Relaxed structures: In0.5Al0.25Ga0.25As/GaAs0.0625Sb0.9375 on InP(001)

Each layer is strained to the substrate's lattice, and an alloy is one quasirandom cell.

A superlattice of the two layers (Al5As26Ga29In14Sb22), relaxed in r2SCAN:
96
Lattice="8.3226 0 0 0 8.3226 0 0 0 36.3228" pbc="T T T"
In 0.005 4.18 0.701
Ga 4.155 4.182 0.653
In 4.186 8.305 0.759
In 8.292 8.302 0.754
As 2.2 4.165 2.123
As 6.124 4.256 2.157
As 2.077 0.004 2.27
As 6.241 8.228 2.359
In 6.202 2.139 3.734
Al 6.203 6.186 3.707
In 2.127 2.131 3.757
In 2.124 6.2 3.757
As 8.207 6.122 5.129
As 8.319 2.192 5.254
As 4.286 6.239 5.252
As 4.171 2.084 5.375
Ga 8.284 4.195 6.642
In 8.281 8.284 6.642
Ga 4.194 4.195 6.655
Al 4.198 8.292 6.658
As 2.078 4.27 7.948
As 6.239 4.172 8.056
As 2.187 8.214 8.05
As 6.13 0.003 8.162
Al 2.115 6.206 9.449
In 2.114 2.118 9.458
Ga 6.204 2.125 9.459
Al 6.213 6.215 9.455
As 8.321 6.23 10.72
As 8.209 2.085 10.845
As 4.17 6.122 10.844
As 4.274 2.194 10.968
In 4.202 8.281 12.348
In 8.274 8.277 12.341
Ga 4.214 4.201 12.392
In 8.271 4.201 12.367
As 2.074 -0.001 13.828
As 2.173 4.166 13.751
As 6.151 4.278 13.934
As 6.24 8.199 13.973
In 2.1 2.105 15.344
In 6.225 2.074 15.389
In 2.096 6.222 15.355
Al 6.223 6.244 15.431
As 8.252 6.243 16.849
As 0.021 2.079 16.921
As 4.228 6.259 16.884
As 4.141 2.063 16.958
Ga 4.168 4.178 18.229
Ga 8.313 4.178 18.218
Ga 0.066 8.308 18.269
Ga 4.091 8.305 18.306
As 2.071 8.302 19.736
Sb 2.077 4.178 19.765
Sb 6.244 4.16 19.793
Sb 6.249 8.321 19.791
Ga 2.077 1.976 21.207
Ga 2.077 6.343 21.241
Ga 6.244 2.077 21.342
Ga 6.245 6.242 21.342
Sb 0.032 2.06 22.85
Sb 4.129 2.059 22.846
Sb 0.024 6.26 22.861
Sb 4.137 6.261 22.856
Ga 0.003 0.001 24.437
Ga 4.158 0.001 24.437
Ga 0.023 4.158 24.407
Ga 4.141 4.158 24.406
Sb 6.243 0.001 25.99
Sb 2.08 4.161 25.996
Sb 6.245 4.159 25.984
Sb 2.08 8.322 25.997
Ga 2.078 2.08 27.554
Ga 6.247 2.067 27.569
Ga 2.078 6.242 27.556
Ga 6.246 6.255 27.57
Sb 0.015 2.053 29.138
Sb 4.148 2.061 29.12
Sb 0.016 6.269 29.144
Sb 4.147 6.261 29.126
Ga 4.16 4.157 30.647
Ga 4.069 0.004 30.734
Ga 0.004 4.158 30.657
Ga 0.094 0.004 30.777
As 2.105 0.011 32.23
Sb 6.22 0.003 32.232
Sb 2.088 4.151 32.209
Sb 6.239 4.159 32.204
Ga 2.108 1.996 33.722
Ga 2.105 6.328 33.675
Ga 6.224 2.09 33.782
Ga 6.222 6.232 33.772
Sb 0.027 6.266 35.234
Sb 0.011 2.055 35.274
Sb 4.138 6.198 35.317
Sb 4.16 2.13 35.357
